Relaxed structures from a DFT study of interstitial F in amorphous InGaZnO4

They can include metastable forms and reference structures, such as a clean host or a free molecule. Learned potentials proposed many of the starting structures, and made any amorphous part.

A periodic cell (FGa24In24O96Zn24, charge -1), relaxed in r2SCAN:
169
Lattice="12.8387 0 0 0 12.8387 0 0 0 12.8387" pbc="T T T"
Ga 5.47 2.806 0.108
O 2.458 6.038 0.182
O 12.642 9.363 0.197
In 6.756 12.228 0.221
In 12.683 12.603 0.186
O 9.8 6.632 0.511
O 7.061 10.032 0.543
Zn 3.084 10.55 0.486
Zn 11.372 2.768 0.606
O 6.743 4.018 0.622
O 9.944 9.799 0.615
O 5.657 1.1 0.698
In 0.832 7.656 0.72
In 1.652 2.389 0.8
In 8.513 8.322 0.765
O 2.763 8.565 1.002
Zn 9.476 11.675 1.004
O 4.942 6.404 1.177
O 4.786 11.341 1.344
O 1.567 11.646 1.31
Zn 8.483 3.597 1.516
O 12.637 1.555 1.574
O 11.29 11.946 1.645
Zn 4.267 0.278 1.7
Ga 3.472 5.219 1.651
Zn 11.653 9.996 1.766
Zn 10.852 6.013 2.031
O 1.892 4.015 2.108
O 10.457 4.038 2.104
O 7.917 12.241 2.072
O 2.727 1.177 2.333
O 12.723 6.66 2.319
O 4.523 3.776 2.424
In 6.201 10.125 2.51
O 7.61 8.361 2.665
O 7.603 5.378 2.845
Zn 6.081 6.921 2.809
O 7.598 2.393 2.891
Ga 3.084 8.173 2.852
Zn 11.775 0.461 3.031
Ga 1.841 12.383 2.967
O 2.825 6.335 3.067
O 4.84 8.594 3.19
Ga 8.282 0.746 3.291
In 6.269 3.914 3.535
O 1.627 9.044 3.507
O 10.138 1.39 3.618
In 3.042 2.833 3.606
In 0.792 5.196 3.596
O 10.077 6.764 3.643
O 11.29 9.351 3.561
Ga 10.601 3.207 3.746
Zn 9.302 8.519 3.75
Zn 12.763 8.107 3.838
O 3.145 11.758 4.102
O 0.458 12.797 4.067
Ga 8.749 5.715 4.244
O 12.318 3.618 4.289
O 5.38 5.838 4.366
O 6.148 10.58 4.522
O 9.319 4.019 4.835
O 2.355 4.364 4.832
Ga 3.569 5.801 4.938
Zn 2.225 10.193 4.939
O 8.242 12.679 4.887
O 4.284 1.896 4.953
O 0.072 6.615 5.029
Zn 5.065 9.016 5.174
O 8.994 9.553 5.309
Zn 4.156 12.806 5.382
O 3.383 7.534 5.463
In 10.994 10.074 5.583
Zn 9.822 0.696 5.74
O 6.593 3.781 5.656
O 11.035 12.104 5.708
Ga 7.143 11.468 5.759
O 8.16 6.39 5.859
O 0.576 10.296 6.011
Ga 8.292 3.353 6.249
In 0.187 12.364 6.168
In 12.561 3.187 6.316
O 3.693 9.974 6.298
O 5.84 12.728 6.44
O 10.717 2.342 6.503
In 6.137 6.092 6.458
In 4.706 3.089 6.599
O 6.145 8.216 6.603
O 0.653 1.44 6.741
O 4.192 5.124 6.707
Zn 8.089 8.65 6.72
Ga 12.745 6.46 6.8
O 8.371 1.607 6.96
O 2.752 12.621 6.978
O 0.699 4.765 7.161
O 11.419 8.936 7.259
Zn 9.315 6.007 7.417
In 3.048 8.121 7.373
O 7.468 10.601 7.444
Ga 6.779 0.927 7.641
O 11.221 5.905 7.727
O 0.946 7.711 7.678
Ga 3.306 11.072 7.725
O 3.016 2.682 7.782
Ga 2.027 1.193 7.919
O 8.646 4.209 7.86
Ga 0.242 9.687 7.897
O 5.965 2.503 8.133
Zn 5.921 9.527 8.247
O 12.518 11.488 8.216
O 8.898 7.704 8.301
In 9.946 2.325 8.446
In 2.352 4.548 8.392
O 2.122 9.861 8.52
O 6.269 5.928 8.659
O 2.865 6.479 8.895
O 4.523 8.357 8.942
Zn 10.549 8.706 8.973
O 4.596 11.054 9.004
O 11.845 3.17 9.163
O 7.101 0.148 9.252
Ga 11.717 5.006 9.264
O 10.268 0.473 9.427
Ga 4.675 6.536 9.439
O 1.238 0.685 9.5
In 6.879 3.875 9.46
F 4.309 4.336 9.463
Ga 1.128 7.488 9.63
In 8.019 11.18 9.582
Ga 11.374 11.851 9.569
O 12.666 8.884 9.746
O 0.509 5.723 9.779
O 9.991 10.54 9.754
O 7.096 9.264 10.001
Zn 5.327 12.601 10.006
O 8.678 2.712 10.102
In 8.027 7.324 10.149
Zn 3.511 9.687 10.22
O 2.044 3.495 10.341
O 3.86 0.927 10.43
O 10.527 5.321 10.63
In 0.175 2.16 10.661
Ga 3.81 2.818 10.766
Ga 2.343 12.801 10.843
O 7.678 5.333 10.891
O 10.027 8.095 10.907
O 5.671 3.006 11.073
O 2.078 8.113 11.132
O 6.236 11.391 11.236
In 9.505 1.206 11.348
O 4.66 6.398 11.264
Zn 0.699 9.895 11.277
O 12.092 11.373 11.278
Zn 9.176 4.17 11.399
O 2.4 11.041 11.355
In 1.211 5.065 11.676
Ga 6.254 9.514 11.729
Zn 10.752 9.861 11.665
Ga 10.839 6.71 11.822
O 11.531 1.245 11.857
O 4.467 9.18 11.922
O 1.441 0.914 12.13
O 7.149 7.699 12.132
O 8.701 12.38 12.166
O 12.575 6.488 12.262
Ga 3.583 7.543 12.333
O 0.171 3.469 12.417
In 6.268 5.777 12.475
O 3.581 3.067 12.674
O 9.48 2.868 12.783

A periodic cell (FGa24In24O96Zn24, charge -1), relaxed in HSE06:
169
Lattice="12.8387 0 0 0 12.8387 0 0 0 12.8387" pbc="T T T"
Ga 5.494 2.796 0.068
O 2.469 6.034 0.167
O 12.666 9.351 0.224
In 6.779 12.23 0.223
In 12.681 12.618 0.193
O 9.825 6.682 0.522
O 7.047 10.039 0.55
Zn 3.056 10.558 0.501
Zn 11.38 2.786 0.609
O 6.744 4.028 0.575
O 9.933 9.821 0.618
O 5.676 1.095 0.671
In 0.839 7.645 0.736
In 1.659 2.39 0.802
In 8.514 8.343 0.768
O 2.762 8.554 0.993
Zn 9.482 11.7 1.034
O 4.957 6.393 1.166
O 1.557 11.672 1.326
O 4.771 11.341 1.351
Zn 8.475 3.595 1.505
O 12.646 1.563 1.572
Ga 3.486 5.224 1.648
O 11.305 11.95 1.647
Zn 4.279 0.293 1.679
Zn 11.655 10.002 1.768
Zn 10.847 6.014 2.043
O 1.91 4.013 2.1
O 10.458 4.036 2.113
O 7.909 12.248 2.088
O 2.74 1.191 2.337
O 12.738 6.642 2.323
O 4.536 3.793 2.441
In 6.181 10.12 2.502
O 7.613 8.359 2.65
Zn 6.086 6.916 2.799
Ga 3.092 8.168 2.842
O 7.59 2.392 2.884
O 7.614 5.355 2.851
Zn 11.78 0.472 3.025
Ga 1.839 12.413 2.979
O 2.837 6.335 3.056
O 4.841 8.594 3.181
Ga 8.275 0.751 3.298
In 6.276 3.915 3.542
O 1.644 9.032 3.514
O 10.136 1.393 3.625
In 3.062 2.847 3.597
In 0.801 5.184 3.591
O 11.307 9.335 3.569
Ga 10.599 3.207 3.749
O 10.069 6.744 3.657
Zn 12.784 8.09 3.848
Zn 9.299 8.499 3.752
O 3.128 11.782 4.119
O 0.451 12.813 4.077
O 12.32 3.612 4.285
Ga 8.751 5.691 4.255
O 5.394 5.843 4.36
O 6.163 10.56 4.508
O 2.359 4.371 4.81
O 9.324 4.001 4.851
Ga 3.582 5.801 4.926
Zn 2.225 10.204 4.938
O 8.232 12.686 4.891
O 4.258 1.919 4.974
O 0.078 6.586 5.032
Zn 5.064 9.006 5.173
O 9.013 9.522 5.314
Zn 4.13 12.836 5.407
O 3.389 7.526 5.463
O 6.588 3.764 5.644
In 10.989 10.068 5.573
Zn 9.822 0.695 5.74
Ga 7.121 11.477 5.746
O 11.023 12.087 5.718
O 8.155 6.357 5.866
O 0.585 10.322 6.022
In 0.158 12.365 6.169
In 12.583 3.15 6.288
Ga 8.276 3.357 6.258
O 3.692 9.959 6.303
O 5.846 12.74 6.425
O 10.752 2.316 6.53
In 6.133 6.085 6.45
In 4.691 3.103 6.611
O 6.152 8.197 6.596
O 0.677 1.417 6.734
O 4.205 5.122 6.676
Zn 8.086 8.642 6.719
Ga 12.757 6.424 6.801
O 8.381 1.615 6.96
O 2.8 12.624 7.027
O 0.679 4.722 7.173
O 11.422 8.976 7.261
Zn 9.318 6.005 7.426
In 3.03 8.102 7.362
O 7.448 10.587 7.422
Ga 6.782 0.938 7.624
O 11.23 5.918 7.743
O 0.938 7.694 7.671
Ga 3.308 11.048 7.731
O 2.999 2.69 7.788
Ga 2.034 1.186 7.933
O 8.658 4.201 7.861
Ga 0.238 9.705 7.899
O 5.976 2.515 8.11
Zn 5.898 9.489 8.237
O 12.515 11.502 8.232
O 8.897 7.7 8.317
In 9.952 2.333 8.449
In 2.308 4.526 8.429
O 2.113 9.845 8.508
O 6.233 5.873 8.628
O 2.854 6.449 8.87
O 4.499 8.32 8.915
Zn 10.553 8.721 8.968
O 4.591 11.018 9.015
O 7.085 0.123 9.217
O 11.821 3.184 9.217
Ga 11.713 5.017 9.277
O 10.285 0.502 9.446
In 6.878 3.877 9.449
Ga 4.661 6.507 9.418
O 1.236 0.705 9.515
F 4.274 4.319 9.479
In 7.986 11.155 9.516
Ga 1.125 7.488 9.615
Ga 11.361 11.864 9.574
O 12.668 8.884 9.74
O 9.959 10.567 9.745
O 0.511 5.723 9.79
O 7.086 9.254 9.994
Zn 5.322 12.574 10.006
O 8.677 2.718 10.097
In 8.061 7.35 10.176
Zn 3.49 9.663 10.219
O 3.852 0.909 10.433
O 2.031 3.487 10.363
O 10.529 5.363 10.639
In 0.172 2.167 10.677
Ga 3.804 2.799 10.767
O 7.67 5.361 10.865
O 10.035 8.119 10.915
Ga 2.329 12.801 10.851
O 5.67 2.99 11.04
O 2.093 8.109 11.101
O 4.668 6.405 11.247
O 6.277 11.395 11.238
Zn 0.672 9.89 11.289
O 12.066 11.376 11.288
In 9.52 1.234 11.353
Zn 9.173 4.191 11.37
O 2.378 11.042 11.359
In 1.206 5.069 11.684
Ga 6.252 9.525 11.726
Zn 10.697 9.908 11.659
Ga 10.855 6.741 11.834
O 11.539 1.252 11.868
O 4.474 9.171 11.907
O 1.438 0.916 12.14
O 7.167 7.709 12.139
O 8.716 12.453 12.225
O 12.59 6.501 12.263
Ga 3.577 7.543 12.308
O 0.187 3.474 12.428
In 6.266 5.793 12.454
O 3.6 3.041 12.67
O 9.495 2.903 12.767
